Relaxed structures: Fm-3m Ag(100) on F-43m BAs(100)

5 cells of Ag(100) on 4 of BAs(100), with [031] along [011]; the film is strained by +4.7% and +4.7% in the plane and −6.8% along its normal. The learned potential PET-MAD placed the film on the substrate, for up to three pairs of terminations. DFT then relaxed up to 6 Å on each side of the interface, with the rest of the substrate held and the rest of the film rigid, and the same atoms of each slab alone.

The interface (Ag30As40B40), relaxed in r2SCAN+rVV10:
110
Lattice="6.7606 0 0 0 6.7606 0 0 0 48" pbc="T T F"
As 3.379 2.132 6.562
As 3.378 4.646 6.562
B 2.387 1.756 8.299
B 4.371 1.759 8.302
B 2.39 5.006 8.305
B 4.367 5.01 8.307
As 1.796 0.002 9.183
As 4.967 0.004 9.18
As 1.741 3.38 9.318
As 5.02 3.385 9.317
B 0 0.001 10.326
B 0 3.382 10.438
B 3.382 0.001 10.557
B 3.381 3.38 10.619
As 0.001 1.676 11.622
As 0.001 5.089 11.622
As 3.381 1.679 11.728
As 3.381 5.082 11.728
B 1.69 1.69 12.866
B 5.07 1.69 12.866
B 1.69 5.07 12.866
B 5.07 5.07 12.866
As 1.69 0 14.061
As 5.07 0 14.061
As 1.69 3.38 14.061
As 5.07 3.38 14.061
B 0 0 15.256
B 3.38 0 15.256
B 0 3.38 15.256
B 3.38 3.38 15.256
As 0 1.69 16.451
As 3.38 1.69 16.451
As 0 5.07 16.451
As 3.38 5.07 16.451
B 1.69 1.69 17.646
B 5.07 1.69 17.646
B 1.69 5.07 17.646
B 5.07 5.07 17.646
As 1.69 0 18.841
As 5.07 0 18.841
As 1.69 3.38 18.841
As 5.07 3.38 18.841
B 0 0 20.037
B 3.38 0 20.037
B 0 3.38 20.037
B 3.38 3.38 20.037
As 0 1.69 21.232
As 3.38 1.69 21.232
As 0 5.07 21.232
As 3.38 5.07 21.232
B 1.69 1.69 22.427
B 5.07 1.69 22.427
B 1.69 5.07 22.427
B 5.07 5.07 22.427
As 1.69 0 23.622
As 5.07 0 23.622
As 1.69 3.38 23.622
As 5.07 3.38 23.622
B 0 0 24.817
B 3.38 0 24.817
B 0 3.38 24.817
B 3.38 3.38 24.817
As 3.385 1.689 25.955
As 6.754 1.689 25.992
As 6.758 5.071 26.025
As 3.383 5.069 26.078
B 1.726 1.685 27.114
B 5.031 1.689 27.146
B 1.64 5.067 27.274
B 5.121 5.073 27.282
As 1.66 0.071 28.399
As 5.079 0.063 28.434
As 1.686 3.299 28.399
As 5.116 3.318 28.421
B 6.747 0.806 29.421
B 0.006 2.529 29.411
B 3.351 0.064 29.568
B 3.413 3.356 29.568
As 3.272 5.085 30.718
As 3.348 1.712 30.838
Ag 0.801 6.171 31.34
Ag 1.22 3.418 31.396
Ag 5.995 1.636 31.582
Ag 5.423 4.41 32.018
Ag 4.041 0.011 32.679
Ag 1.759 1.316 33.465
Ag 2.913 4.604 33.675
Ag 4.611 2.362 33.928
Ag 6.341 6.377 33.906
Ag 0.367 3.643 34.04
Ag 3.869 0.214 35.605
Ag 6.621 1.567 35.814
Ag 2.529 2.87 35.792
Ag 5.14 4.402 35.759
Ag 1.318 5.656 35.813
Ag 1.875 0.912 37.666
Ag 4.579 2.264 37.666
Ag 0.523 3.616 37.666
Ag 3.227 4.968 37.666
Ag 5.931 6.32 37.666
Ag 3.9 0.235 39.58
Ag 6.604 1.587 39.58
Ag 2.548 2.939 39.58
Ag 5.252 4.291 39.58
Ag 1.196 5.643 39.58
Ag 1.869 0.912 41.438
Ag 4.573 2.264 41.438
Ag 0.517 3.616 41.438
Ag 3.221 4.968 41.438
Ag 5.925 6.32 41.438

The strained slab of Fm-3m Ag(100) alone (Ag30), relaxed in r2SCAN+rVV10:
30
Lattice="6.7606 0 0 0 6.7606 0 0 0 23.04" pbc="T T F"
Ag 3.887 0.234 6.802
Ag 6.591 1.586 6.802
Ag 2.534 2.938 6.802
Ag 5.239 4.29 6.802
Ag 1.182 5.642 6.802
Ag 1.861 0.909 8.661
Ag 4.565 2.261 8.661
Ag 0.509 3.613 8.661
Ag 3.213 4.966 8.661
Ag 5.918 6.318 8.661
Ag 3.891 0.232 10.574
Ag 6.595 1.584 10.575
Ag 2.539 2.936 10.575
Ag 5.243 4.288 10.575
Ag 1.186 5.64 10.574
Ag 1.863 0.908 12.465
Ag 4.568 2.26 12.465
Ag 0.511 3.612 12.465
Ag 3.215 4.964 12.465
Ag 5.92 6.316 12.465
Ag 3.889 0.231 14.38
Ag 6.593 1.583 14.38
Ag 2.537 2.935 14.38
Ag 5.241 4.288 14.38
Ag 1.184 5.64 14.38
Ag 1.858 0.908 16.238
Ag 4.562 2.26 16.238
Ag 0.506 3.612 16.238
Ag 3.21 4.964 16.238
Ag 5.914 6.316 16.238

The interface (Ag30As40B40), relaxed in r2SCAN+rVV10:
110
Lattice="6.7606 0 0 0 6.7606 0 0 0 48" pbc="T T F"
B 3.373 3.38 6.765
B 3.384 0 6.993
As 0.004 2.063 7.664
As 0.002 4.701 7.666
As 3.384 1.738 7.846
As 3.382 5.024 7.846
B 1.58 1.749 8.999
B 5.19 1.747 9.001
B 1.578 5.013 9.001
B 5.188 5.011 9.003
As 1.65 0.001 10.132
As 5.112 0 10.133
As 1.713 3.381 10.24
As 5.05 3.379 10.241
B 3.38 0 11.324
B 0 0 11.371
B 0.001 3.38 11.396
B 3.381 3.38 11.418
As 0 1.69 12.568
As 3.38 1.69 12.568
As 0 5.07 12.568
As 3.38 5.07 12.568
B 1.69 1.69 13.763
B 5.07 1.69 13.763
B 1.69 5.07 13.763
B 5.07 5.07 13.763
As 1.69 0 14.958
As 5.07 0 14.958
As 1.69 3.38 14.958
As 5.07 3.38 14.958
B 0 0 16.153
B 3.38 0 16.153
B 0 3.38 16.153
B 3.38 3.38 16.153
As 0 1.69 17.348
As 3.38 1.69 17.348
As 0 5.07 17.348
As 3.38 5.07 17.348
B 1.69 1.69 18.543
B 5.07 1.69 18.543
B 1.69 5.07 18.543
B 5.07 5.07 18.543
As 1.69 0 19.738
As 5.07 0 19.738
As 1.69 3.38 19.738
As 5.07 3.38 19.738
B 0 0 20.933
B 3.38 0 20.933
B 0 3.38 20.933
B 3.38 3.38 20.933
As 0 1.69 22.128
As 3.38 1.69 22.128
As 0 5.07 22.128
As 3.38 5.07 22.128
B 1.69 1.69 23.323
B 5.07 1.69 23.323
B 1.69 5.07 23.323
B 5.07 5.07 23.323
As 1.69 0 24.519
As 5.07 0 24.519
As 1.69 3.38 24.519
As 5.07 3.38 24.519
B 0 3.401 25.706
B 3.381 3.382 25.72
B 0.004 6.741 25.704
B 3.38 6.757 25.714
As 0.005 1.689 26.83
As 3.374 1.684 26.899
As 3.381 5.075 26.931
As 0.003 5.073 26.961
B 5.13 1.669 28.021
B 1.63 1.692 28.053
B 1.724 5.076 28.175
B 5.043 5.074 28.185
As 1.629 0.051 29.338
As 5.084 0.051 29.336
As 1.669 3.349 29.328
As 5.123 3.308 29.277
B 3.35 0.798 30.112
B 3.399 2.49 30.069
Ag 6.648 0.224 31.512
Ag 1.018 4.254 31.78
Ag 3.779 5.822 31.829
Ag 5.084 3.096 31.86
Ag 2.446 1.7 32.069
Ag 4.586 0.982 33.688
Ag 0.332 2.302 33.705
Ag 3.112 3.814 33.725
Ag 5.835 5.097 33.67
Ag 1.677 6.342 33.67
Ag 2.444 1.672 35.511
Ag 6.507 0.315 35.618
Ag 5.12 3.048 35.579
Ag 1.071 4.354 35.593
Ag 3.786 5.777 35.584
Ag 4.462 1.005 37.454
Ag 0.405 2.357 37.454
Ag 3.11 3.709 37.454
Ag 5.814 5.061 37.454
Ag 1.758 6.413 37.454
Ag 6.487 0.328 39.368
Ag 2.431 1.68 39.368
Ag 5.135 3.032 39.368
Ag 1.079 4.384 39.368
Ag 3.783 5.737 39.368
Ag 4.456 1.005 41.226
Ag 0.4 2.357 41.226
Ag 3.104 3.709 41.226
Ag 5.808 5.061 41.226
Ag 1.752 6.413 41.226
